Relaxed structures: P-3m1 SnSe2(0001) on C2/c Ta2O5(110)

6 cells of SnSe2(0001) on 2 of Ta2O5(110), with [11-20] along [1-12]; the film is strained by +0.9% and −4.9% in the plane and +2.5% along its normal. The learned potential PET-MAD placed the film on the substrate, for up to three pairs of terminations. DFT then relaxed up to 6 Å on each side of the interface, with the rest of the substrate held and the rest of the film rigid, and the same atoms of each slab alone.

The interface (80 O, 48 Se, 24 Sn and 32 Ta atoms), relaxed in r2SCAN+rVV10:
184
Lattice="3.9259 6.6548 0 -7.0959 6.6548 0 0 0 56" pbc="T T F"
O -4.446 6.513 7.093
O 1.065 6.514 7.093
O -3.42 3.45 7.226
O -5.005 10.105 7.226
Ta -4.952 8.278 7.74
Ta 0.559 8.278 7.74
O -0.37 3.926 8.147
O -1.955 10.581 8.147
O 0.434 1.407 8.246
O -1.151 8.062 8.246
Ta -4.222 5.003 8.336
Ta 1.289 5.003 8.336
O -3.758 8.418 9.103
O 1.752 8.418 9.103
O -2.66 5.627 9.183
O 2.851 5.627 9.183
Ta -0.527 2.69 9.569
Ta -2.112 9.345 9.569
O -5.375 5.959 9.659
O 0.136 5.959 9.659
O 1.294 3.523 9.995
O -0.291 10.177 9.995
O -1.499 3.858 10.729
Ta -1.422 6.007 10.704
O -3.084 10.512 10.729
Ta -3.007 12.662 10.704
O -0.115 1.186 10.807
O -1.7 7.841 10.807
O -4.534 8.22 11.727
O 0.977 8.22 11.727
Ta -3.314 3.437 11.773
O -3.206 5.546 11.825
O 2.304 5.546 11.825
Ta -4.899 10.092 11.773
O -5.976 5.787 12.505
O -0.465 5.787 12.505
O 0.659 3.413 12.765
O -0.926 10.068 12.765
Ta -4.188 6.854 12.991
Ta 1.323 6.854 12.991
O -2.096 3.611 13.274
O -3.681 10.266 13.274
O -2.659 7.561 13.743
O 2.852 7.561 13.743
Ta -0.567 4.319 14.027
Ta -2.152 10.973 14.027
O -5.414 7.76 14.252
O 0.097 7.76 14.252
O -4.29 5.385 14.512
O 1.221 5.385 14.512
O -1.535 5.638 15.16
O -3.12 12.293 15.16
Ta 0.153 1.094 15.285
O -0.207 2.971 15.334
Ta -1.432 7.749 15.285
O -1.792 9.626 15.334
O -2.963 3.305 16.191
Ta -3.323 5.182 16.239
Ta 2.188 5.182 16.239
O -4.548 9.96 16.191
O -3.22 7.293 16.364
O 2.291 7.293 16.364
O -5.976 7.546 17.012
O -0.465 7.546 17.012
O -4.852 5.171 17.272
O 0.659 5.171 17.272
Ta -4.187 8.612 17.498
Ta 1.323 8.612 17.498
O -2.096 5.37 17.781
O -3.681 12.025 17.781
O -1.074 2.665 18.25
O -2.659 9.319 18.25
Ta -6.078 6.077 18.534
Ta -0.568 6.077 18.534
O 1.682 2.863 18.759
O 0.097 9.518 18.759
O -4.29 7.144 19.019
O 1.221 7.144 19.019
O 0.039 0.733 19.685
O -1.542 7.394 19.685
Ta 0.148 2.852 19.763
O -0.219 4.724 19.824
Ta -1.443 9.509 19.76
O -1.808 11.382 19.825
O -3.022 5.074 20.735
O -1.655 2.418 20.81
O 2.469 5.058 20.766
Ta -3.311 6.913 20.795
Ta 2.197 6.897 20.787
O -3.249 9.083 20.823
O 1.054 2.72 21.526
O -0.53 9.395 21.519
O -4.872 6.96 21.82
O 0.641 6.97 21.821
Ta -2.645 3.563 21.967
Ta -4.234 10.212 22.013
O -0.514 0.586 22.309
O -2.09 7.262 22.314
O -1.033 4.465 22.585
O -2.616 11.1 22.603
Ta -6.046 7.861 23.146
Ta -0.514 7.873 23.15
O -3.691 4.816 23.294
O 1.795 4.78 23.367
O -4.388 8.957 23.42
O 1.133 8.985 23.4
Ta 0.132 4.549 23.986
Ta -1.395 11.215 23.966
O 0.227 2.65 24.289
O -1.323 9.334 24.326
O -5.831 6.407 24.419
O -0.301 6.448 24.42
Se -4.077 4.544 26.703
Se -2.177 7.82 26.715
Se 1.63 7.841 26.692
Se -3.783 11.16 26.741
Se -0.381 4.485 26.784
Se -5.747 7.881 26.83
Sn -0.245 8.945 28.21
Sn 1.514 5.686 28.327
Sn -0.479 2.277 28.384
Sn -5.868 5.662 28.361
Sn -2.203 5.736 28.355
Sn -3.912 8.981 28.408
Se -2.331 3.483 29.845
Se -0.309 6.812 29.909
Se -1.987 10.089 29.913
Se 1.368 3.515 29.962
Se -4.013 6.756 30.004
Se 3.339 6.755 29.992
Se -4.111 4.583 33.081
Se -0.437 4.583 33.081
Se -5.822 7.911 33.081
Se -2.148 7.911 33.081
Se 1.526 7.911 33.081
Se -3.859 11.238 33.081
Sn -0.524 2.363 34.686
Sn -5.909 5.691 34.686
Sn -2.235 5.691 34.686
Sn 1.439 5.691 34.686
Sn -3.946 9.018 34.686
Sn -0.272 9.018 34.686
Se -2.324 3.476 36.287
Se 1.35 3.476 36.287
Se -4.035 6.803 36.287
Se -0.361 6.803 36.287
Se 3.313 6.804 36.287
Se -2.072 10.131 36.287
Se -4.111 4.583 39.459
Se -0.437 4.583 39.459
Se -5.822 7.911 39.459
Se -2.148 7.911 39.459
Se 1.526 7.911 39.459
Se -3.859 11.238 39.459
Sn -0.524 2.363 41.065
Sn -5.909 5.691 41.065
Sn -2.235 5.691 41.065
Sn 1.439 5.691 41.065
Sn -3.946 9.018 41.065
Sn -0.272 9.018 41.065
Se -2.324 3.476 42.665
Se 1.35 3.476 42.665
Se -4.035 6.803 42.665
Se -0.361 6.803 42.665
Se 3.313 6.804 42.665
Se -2.072 10.131 42.665
Se -4.172 4.633 45.739
Se -0.498 4.633 45.739
Se -5.883 7.96 45.739
Se -2.209 7.96 45.739
Se 1.465 7.961 45.739
Se -3.92 11.288 45.739
Sn -0.592 2.415 47.339
Sn -5.977 5.743 47.339
Sn -2.303 5.743 47.339
Sn 1.371 5.743 47.339
Sn -4.014 9.07 47.339
Sn -0.34 9.07 47.339
Se -2.395 3.529 48.931
Se 1.279 3.529 48.931
Se -4.106 6.856 48.931
Se -0.432 6.856 48.931
Se 3.242 6.856 48.931
Se -2.143 10.184 48.931

The strained slab of P-3m1 SnSe2(0001) alone (48 Se and 24 Sn atoms), relaxed in r2SCAN+rVV10:
72
Lattice="3.9259 6.6548 0 -7.0959 6.6548 0 0 0 35.84" pbc="T T F"
Se -4.066 4.539 6.866
Se -0.392 4.538 6.865
Se -5.778 7.866 6.866
Se -2.103 7.865 6.865
Se 1.57 7.864 6.865
Se -3.816 11.193 6.866
Sn -0.484 2.325 8.458
Sn -5.869 5.652 8.458
Sn -2.194 5.652 8.458
Sn 1.478 5.652 8.458
Sn -3.906 8.979 8.458
Sn -0.232 8.979 8.458
Se -2.288 3.436 10.059
Se 1.387 3.435 10.06
Se -3.997 6.762 10.058
Se -0.325 6.763 10.059
Se 3.349 6.762 10.059
Se -2.036 10.089 10.058
Se -4.142 4.591 13.125
Se -0.468 4.591 13.125
Se -5.853 7.919 13.125
Se -2.179 7.919 13.125
Se 1.495 7.919 13.125
Se -3.89 11.246 13.125
Sn -0.555 2.371 14.73
Sn -5.94 5.698 14.73
Sn -2.266 5.698 14.73
Sn 1.408 5.698 14.73
Sn -3.977 9.026 14.73
Sn -0.303 9.026 14.73
Se -2.355 3.484 16.331
Se 1.319 3.484 16.331
Se -4.066 6.811 16.331
Se -0.392 6.811 16.331
Se 3.282 6.811 16.331
Se -2.103 10.139 16.331
Se -4.142 4.591 19.503
Se -0.468 4.591 19.503
Se -5.853 7.919 19.503
Se -2.179 7.919 19.503
Se 1.495 7.919 19.503
Se -3.89 11.246 19.503
Sn -0.555 2.371 21.108
Sn -5.94 5.698 21.108
Sn -2.266 5.698 21.108
Sn 1.408 5.698 21.108
Sn -3.977 9.026 21.108
Sn -0.303 9.026 21.108
Se -2.355 3.484 22.709
Se 1.319 3.484 22.709
Se -4.066 6.811 22.709
Se -0.392 6.811 22.709
Se 3.282 6.811 22.709
Se -2.103 10.139 22.709
Se -4.203 4.641 25.782
Se -0.529 4.641 25.782
Se -5.914 7.968 25.782
Se -2.24 7.968 25.782
Se 1.434 7.968 25.782
Se -3.951 11.296 25.782
Sn -0.623 2.423 27.383
Sn -6.008 5.75 27.383
Sn -2.334 5.75 27.383
Sn 1.34 5.75 27.383
Sn -4.045 9.078 27.383
Sn -0.371 9.078 27.383
Se -2.426 3.537 28.975
Se 1.248 3.537 28.975
Se -4.137 6.864 28.975
Se -0.463 6.864 28.975
Se 3.211 6.864 28.975
Se -2.174 10.192 28.975
